Relaxed structures: AgIn with Al on 5 of 10 In sites

The cell and atoms relaxed within their starting symmetry. The learned potential PET-MAD chose the sites of any additives.

The crystal (Ag2AlIn), relaxed in r2SCAN:
{"group": "P4/mmm", "cell": {"a": 2.971, "c": 8.428}, "sites": [["Ag", "2g", 0, 0, 0.2171], ["Al", "1c", 0.5, 0.5, 0], ["In", "1d", 0.5, 0.5, 0.5]]}
